Relaxed structures: P4/mmm TaRu(101) on P6422 TaSi2(10-11)

5 cells of TaRu(101) on 2 of TaSi2(10-11), with [10-1] along [1-210]; the film is strained by +4.9% and +1.8% in the plane and −3.5% along its normal. The learned potential PET-MAD placed the film on the substrate, for up to three pairs of terminations. DFT then relaxed up to 6 Å on each side of the interface, with the rest of the substrate held and the rest of the film rigid, and the same atoms of each slab alone.

The interface (30 Ru, 48 Si and 54 Ta atoms), relaxed in r2SCAN+rVV10:
132
Lattice="4.7672 0 0 0 15.4894 0 0 0 40.32" pbc="T T F"
Si 1.168 1.004 7.343
Si 3.552 8.749 7.343
Si 1.222 3.471 7.356
Si 3.606 11.216 7.356
Si 2.37 6.359 7.92
Si 4.754 14.104 7.92
Si 3.621 1.493 8.369
Si 1.237 9.237 8.369
Ta 3.587 4.091 8.453
Ta 1.204 11.836 8.453
Ta 4.737 7.064 9.022
Ta 2.353 14.809 9.022
Si 1.221 4.837 9.597
Si 3.605 12.582 9.597
Ta 1.18 2.248 9.702
Ta 3.564 9.993 9.702
Si 2.349 7.736 10.089
Si 4.733 15.481 10.089
Si 3.498 5.537 10.728
Si 1.114 13.281 10.728
Si 3.512 2.984 10.777
Si 1.129 10.729 10.777
Si 2.393 0.772 11.393
Si 0.01 8.517 11.393
Si 1.247 3.705 11.913
Ta 1.185 6.3 11.934
Si 3.631 11.45 11.913
Ta 3.569 14.044 11.934
Ta 0 1.495 12.497
Ta 2.384 9.24 12.497
Ta 3.575 4.444 13.079
Si 3.633 7.043 13.107
Ta 1.192 12.188 13.079
Si 1.249 14.787 13.107
Si 2.384 2.193 13.605
Si 0 9.938 13.605
Si 1.134 7.741 14.215
Si 3.518 15.486 14.215
Si 1.134 5.195 14.272
Si 3.518 12.94 14.272
Si 0 2.998 14.882
Si 2.384 10.742 14.882
Ta 1.2 0.744 15.42
Si 3.625 5.892 15.368
Ta 3.57 8.493 15.395
Si 1.255 13.637 15.401
Ta 2.387 3.688 15.976
Ta 4.761 11.437 15.992
Si 3.654 1.508 16.625
Ta 1.185 6.63 16.558
Si 1.234 9.234 16.623
Ta 3.611 14.367 16.611
Si 4.764 4.385 17.093
Si 2.358 12.118 17.129
Si 1.156 2.222 17.711
Si 3.502 7.36 17.717
Si 3.477 9.947 17.689
Si 1.171 15.145 17.779
Si 2.376 5.15 18.344
Si 0.016 12.868 18.41
Si 3.655 0.44 18.946
Si 1.25 8.084 18.918
Ta 1.126 10.648 18.929
Ta 3.624 2.979 18.952
Ta 4.743 5.852 19.428
Ta 2.431 13.696 19.57
Ta 3.648 8.765 19.929
Ta 1.308 1.166 20.034
Si 3.386 11.367 20.141
Si 1.322 3.772 20.242
Si 0.099 14.377 20.322
Si 2.335 6.508 20.407
Ta 3.727 3.878 21.817
Ta 3.669 0.744 21.881
Ru 1.348 5.351 22.217
Ta 4.05 6.98 22.206
Ru 1.564 8.537 22.242
Ru 1.56 11.65 22.212
Ta 3.782 13.128 22.24
Ru 1.323 2.354 22.311
Ta 4.129 10.113 22.259
Ru 1.422 14.691 22.264
Ru 3.748 2.31 24.151
Ru 3.766 5.335 24.194
Ru 3.934 8.495 24.316
Ru 3.801 14.745 24.253
Ta 1.51 0.745 24.378
Ta 1.508 3.85 24.448
Ta 1.607 6.973 24.378
Ta 1.664 10.045 24.357
Ru 3.906 11.617 24.367
Ta 1.534 13.126 24.396
Ta 4.324 0.809 26.412
Ta 4.317 3.832 26.443
Ta 4.381 6.872 26.432
Ta 4.419 10.034 26.463
Ta 4.358 13.21 26.459
Ru 2.007 2.296 26.64
Ru 2.032 5.403 26.64
Ru 2.111 8.5 26.64
Ru 2.031 14.696 26.645
Ru 2.101 11.594 26.657
Ta 2.047 0.753 28.703
Ru 4.431 2.302 28.703
Ta 2.047 3.851 28.703
Ru 4.431 5.4 28.703
Ta 2.047 6.949 28.703
Ru 4.431 8.498 28.703
Ta 2.047 10.047 28.703
Ru 4.431 11.596 28.703
Ta 2.047 13.145 28.703
Ru 4.431 14.694 28.703
Ta 4.527 0.755 30.949
Ru 2.164 2.305 30.891
Ta 4.527 3.853 30.949
Ru 2.164 5.403 30.891
Ta 4.527 6.95 30.949
Ru 2.164 8.5 30.891
Ta 4.527 10.048 30.949
Ru 2.164 11.598 30.891
Ta 4.527 13.146 30.949
Ru 2.164 14.696 30.891
Ru 4.564 2.302 32.918
Ru 4.564 5.4 32.918
Ru 4.564 8.498 32.918
Ru 4.564 11.596 32.918
Ru 4.564 14.694 32.918
Ta 2.146 0.76 33.061
Ta 2.146 3.858 33.061
Ta 2.146 6.956 33.061
Ta 2.146 10.054 33.061
Ta 2.146 13.152 33.061

The strained slab of P4/mmm TaRu(101) alone (30 Ru and 30 Ta atoms), relaxed in r2SCAN+rVV10:
60
Lattice="4.7672 0 0 0 15.4894 0 0 0 24" pbc="T T F"
Ta 3.908 0.697 6.562
Ta 3.907 3.794 6.562
Ta 3.907 6.892 6.562
Ta 3.907 9.99 6.562
Ta 3.907 13.088 6.562
Ru 1.46 2.246 6.71
Ru 1.46 5.344 6.71
Ru 1.461 8.442 6.71
Ru 1.461 11.54 6.71
Ru 1.46 14.637 6.71
Ru 3.827 2.246 8.622
Ru 3.827 5.344 8.622
Ru 3.827 8.442 8.621
Ru 3.827 11.54 8.621
Ru 3.827 14.638 8.622
Ta 1.548 0.697 8.729
Ta 1.548 3.795 8.729
Ta 1.548 6.893 8.729
Ta 1.548 9.991 8.729
Ta 1.548 13.089 8.729
Ta 4.389 0.696 10.857
Ta 4.389 3.794 10.857
Ta 4.39 6.892 10.857
Ta 4.39 9.99 10.857
Ta 4.39 13.087 10.857
Ru 2.066 2.245 11.027
Ru 2.066 5.343 11.027
Ru 2.066 8.441 11.027
Ru 2.066 11.539 11.027
Ru 2.066 14.637 11.027
Ta 2.095 0.696 13.095
Ru 4.479 2.245 13.095
Ta 2.095 3.794 13.095
Ru 4.479 5.343 13.095
Ta 2.095 6.892 13.095
Ru 4.479 8.441 13.095
Ta 2.095 9.99 13.095
Ru 4.479 11.539 13.095
Ta 2.095 13.088 13.095
Ru 4.479 14.637 13.095
Ta 4.575 0.698 15.341
Ru 2.212 2.248 15.283
Ta 4.575 3.796 15.341
Ru 2.212 5.346 15.283
Ta 4.575 6.894 15.341
Ru 2.212 8.443 15.283
Ta 4.575 9.991 15.341
Ru 2.212 11.541 15.283
Ta 4.575 13.089 15.341
Ru 2.212 14.639 15.283
Ru 4.611 2.245 17.31
Ru 4.611 5.343 17.31
Ru 4.611 8.441 17.31
Ru 4.611 11.539 17.31
Ru 4.611 14.637 17.31
Ta 2.193 0.703 17.453
Ta 2.193 3.801 17.453
Ta 2.193 6.899 17.453
Ta 2.193 9.997 17.453
Ta 2.193 13.095 17.453

The interface (30 Ru, 48 Si and 54 Ta atoms), relaxed in r2SCAN+rVV10:
132
Lattice="4.7672 0 0 0 15.4894 0 0 0 40.32" pbc="T T F"
Si 0.037 4.104 7.31
Si 2.42 11.849 7.31
Si 3.488 7.089 7.824
Si 1.105 14.834 7.824
Ta 1.236 1.884 7.946
Ta 3.62 9.629 7.946
Ta 2.379 4.822 8.42
Ta 4.763 12.567 8.42
Si 3.633 2.615 8.829
Si 1.25 10.36 8.829
Ta 3.563 0.065 9.001
Ta 1.179 7.81 9.001
Si 4.758 5.537 9.367
Si 2.375 13.282 9.367
Si 1.12 3.347 10.122
Si 3.504 11.092 10.122
Si 1.14 0.778 10.18
Si 3.523 8.522 10.18
Si 2.373 6.333 10.749
Si 4.757 14.078 10.749
Si 3.631 1.515 11.251
Ta 3.573 4.114 11.255
Si 1.247 9.259 11.251
Ta 1.19 11.859 11.255
Ta 0.003 7.042 11.861
Ta 2.387 14.787 11.861
Ta 1.194 2.247 12.453
Si 1.242 4.84 12.456
Ta 3.578 9.991 12.453
Si 3.625 12.585 12.456
Si 2.384 7.737 12.94
Si 0 15.482 12.94
Si 3.518 2.994 13.607
Si 3.518 5.54 13.55
Si 1.134 10.739 13.607
Si 1.134 13.285 13.55
Si 2.384 0.797 14.217
Si 0 8.542 14.217
Si 1.249 3.692 14.715
Ta 1.192 6.291 14.743
Si 3.633 11.437 14.715
Ta 3.575 14.036 14.743
Ta 0.016 1.492 15.328
Ta 2.367 9.225 15.344
Ta 3.596 4.43 15.923
Si 3.61 7.019 15.936
Ta 1.177 12.19 15.898
Si 1.262 14.782 15.931
Si 4.753 9.955 16.422
Si 2.42 2.197 16.453
Si 3.557 -0.001 17.069
Si 1.135 5.194 17.142
Si 1.076 7.763 17.107
Si 3.495 12.936 17.064
Si 0.041 2.971 17.739
Si 2.3 10.774 17.763
Ta 3.474 8.53 18.139
Ta 1.245 0.729 18.201
Si 3.598 5.908 18.25
Si 1.268 13.618 18.21
Ta 4.686 11.476 18.749
Ta 2.479 3.684 18.835
Ta 3.663 14.303 19.368
Ta 1.078 6.694 19.491
Si 3.81 1.403 19.597
Si 1.138 9.319 19.699
Si 0.137 4.281 19.982
Si 2.132 12.163 20.096
Si 3.436 9.931 20.34
Si 3.435 7.375 20.379
Si 1.341 2.139 20.485
Si 1.413 15.08 20.521
Ta 4.52 12.012 21.675
Ta 3.949 2.66 21.947
Ta 4.345 5.683 22.134
Ta 4.05 15.177 22.059
Ta 4.649 8.761 22.243
Ru 1.991 10.351 22.228
Ru 2.012 13.421 22.18
Ru 1.731 4.125 22.28
Ru 2.026 7.171 22.323
Ru 1.655 1.02 22.479
Ru 4.432 10.411 24.232
Ru 4.303 13.436 24.164
Ru 4.131 1.086 24.295
Ru 4.209 4.143 24.276
Ru 4.353 7.213 24.326
Ta 2.082 11.884 24.347
Ta 1.986 5.708 24.401
Ta 2.161 8.851 24.393
Ta 1.903 2.655 24.459
Ta 1.928 14.905 24.499
Ta 0.077 8.835 26.424
Ta 0.075 11.972 26.409
Ta 4.716 2.585 26.475
Ta 0.01 5.673 26.475
Ta 4.731 15.04 26.453
Ru 2.521 7.28 26.65
Ru 2.579 10.366 26.643
Ru 2.386 1.056 26.674
Ru 2.443 4.184 26.667
Ru 2.515 13.429 26.657
Ru 0.091 1.073 28.716
Ta 2.474 2.622 28.716
Ru 0.091 4.171 28.716
Ta 2.474 5.72 28.716
Ru 0.091 7.269 28.716
Ta 2.474 8.818 28.716
Ru 0.091 10.367 28.716
Ta 2.474 11.916 28.716
Ru 0.091 13.464 28.716
Ta 2.474 15.014 28.716
Ru 2.591 1.075 30.904
Ru 2.591 4.173 30.904
Ru 2.591 7.271 30.904
Ru 2.591 10.369 30.904
Ru 2.591 13.467 30.904
Ta 0.187 2.623 30.962
Ta 0.187 5.721 30.962
Ta 0.187 8.819 30.962
Ta 0.187 11.917 30.962
Ta 0.187 15.015 30.962
Ru 0.223 1.073 32.931
Ru 0.223 4.171 32.931
Ru 0.223 7.269 32.931
Ru 0.223 10.367 32.931
Ru 0.223 13.464 32.931
Ta 2.573 2.629 33.074
Ta 2.573 5.727 33.074
Ta 2.573 8.825 33.074
Ta 2.573 11.922 33.074
Ta 2.573 15.02 33.074

The interface (30 Ru, 48 Si and 54 Ta atoms), relaxed in r2SCAN+rVV10:
132
Lattice="4.7672 0 0 0 15.4894 0 0 0 40.32" pbc="T T F"
Si 1.196 4.405 7.229
Si 3.579 12.15 7.229
Si 2.389 6.527 7.604
Si 0.005 14.272 7.604
Si 3.495 1.55 8.224
Si 1.111 9.294 8.224
Ta 3.602 4.128 8.255
Ta 1.218 11.873 8.255
Ta 4.751 7.005 8.754
Ta 2.368 14.749 8.754
Ta 1.166 2.293 9.359
Ta 3.55 10.038 9.359
Si 1.27 4.859 9.546
Si 3.653 12.604 9.546
Si 4.763 0.018 9.799
Si 2.379 7.763 9.799
Si 3.513 2.993 10.539
Si 3.518 5.566 10.496
Si 1.13 10.738 10.539
Si 1.134 13.31 10.496
Si 2.367 0.804 11.12
Si 4.75 8.549 11.12
Si 1.247 3.687 11.689
Ta 1.2 6.331 11.671
Si 3.631 11.431 11.689
Ta 3.584 14.075 11.671
Ta 4.765 1.5 12.249
Ta 2.381 9.244 12.249
Ta 3.575 4.444 12.82
Si 3.633 7.043 12.848
Ta 1.192 12.188 12.82
Si 1.249 14.787 12.848
Si 2.384 2.193 13.346
Si 0 9.938 13.346
Si 1.134 5.195 14.012
Si 1.134 7.741 13.956
Si 3.518 12.94 14.012
Si 3.518 15.486 13.956
Si 0 2.998 14.623
Si 2.384 10.742 14.623
Ta 1.192 0.748 15.149
Si 3.633 5.893 15.12
Ta 3.575 8.492 15.149
Si 1.249 13.638 15.12
Ta 2.394 3.697 15.715
Ta 4.763 11.436 15.74
Si 3.62 1.492 16.325
Ta 1.224 6.644 16.307
Ta 3.551 14.374 16.312
Si 1.257 9.238 16.38
Si 0.032 4.423 16.834
Si 2.36 12.134 16.876
Si 1.135 2.229 17.448
Si 3.561 7.39 17.507
Si 3.514 9.963 17.459
Si 1.073 15.146 17.517
Si 2.418 5.206 18.136
Si 4.728 12.914 18.167
Ta 3.594 2.987 18.543
Si 3.492 0.331 18.58
Si 1.288 8.072 18.678
Ta 1.191 10.687 18.685
Ta 0.062 5.842 19.215
Ta 2.321 13.63 19.28
Ta 3.637 8.858 19.737
Ta 0.934 1.144 19.785
Si 1.457 3.7 20.047
Si 3.662 11.494 19.973
Si 4.737 14.308 20.235
Si 2.529 6.434 20.319
Si 3.229 1.747 20.625
Si 1.281 9.566 21.113
Ru 1.332 11.933 21.443
Ta 3.957 3.969 21.717
Ta 4.755 7.17 21.869
Ru 1.542 5.104 22.068
Ru 1.533 14.687 22.129
Ta 3.784 13.043 22.192
Ru 1.574 2.209 22.308
Ru 2.407 7.837 22.304
Ta 3.764 10.221 22.279
Ta 4.098 0.514 22.533
Ru 3.836 5.483 23.974
Ta 1.497 9.853 24.069
Ru 3.877 2.524 24.189
Ta 1.797 12.915 24.158
Ta 1.562 3.822 24.337
Ta 1.821 0.648 24.376
Ru 3.953 8.429 24.378
Ta 1.478 6.833 24.479
Ru 4.174 11.462 24.513
Ru 4.357 14.426 24.53
Ta 4.321 0.805 26.319
Ta 4.308 3.815 26.406
Ta 4.226 6.753 26.42
Ta 4.262 9.827 26.479
Ru 1.847 11.453 26.534
Ru 1.927 14.532 26.549
Ru 1.976 2.198 26.599
Ru 1.968 5.271 26.63
Ru 1.898 8.413 26.616
Ta 4.273 13.016 26.562
Ta 1.925 0.637 28.68
Ru 4.309 2.186 28.68
Ta 1.925 3.735 28.68
Ru 4.309 5.284 28.68
Ta 1.925 6.832 28.68
Ru 4.309 8.381 28.68
Ta 1.925 9.93 28.68
Ru 4.309 11.479 28.68
Ta 1.925 13.028 28.68
Ru 4.309 14.577 28.68
Ta 4.405 0.638 30.926
Ru 2.042 2.188 30.868
Ta 4.405 3.736 30.926
Ru 2.042 5.286 30.868
Ta 4.405 6.834 30.926
Ru 2.042 8.384 30.868
Ta 4.405 9.932 30.926
Ru 2.042 11.482 30.868
Ta 4.405 13.03 30.926
Ru 2.042 14.579 30.868
Ru 4.442 2.186 32.895
Ru 4.442 5.283 32.895
Ru 4.442 8.381 32.895
Ru 4.442 11.479 32.895
Ru 4.442 14.577 32.895
Ta 2.024 0.643 33.038
Ta 2.024 3.741 33.038
Ta 2.024 6.839 33.038
Ta 2.024 9.937 33.038
Ta 2.024 13.035 33.038
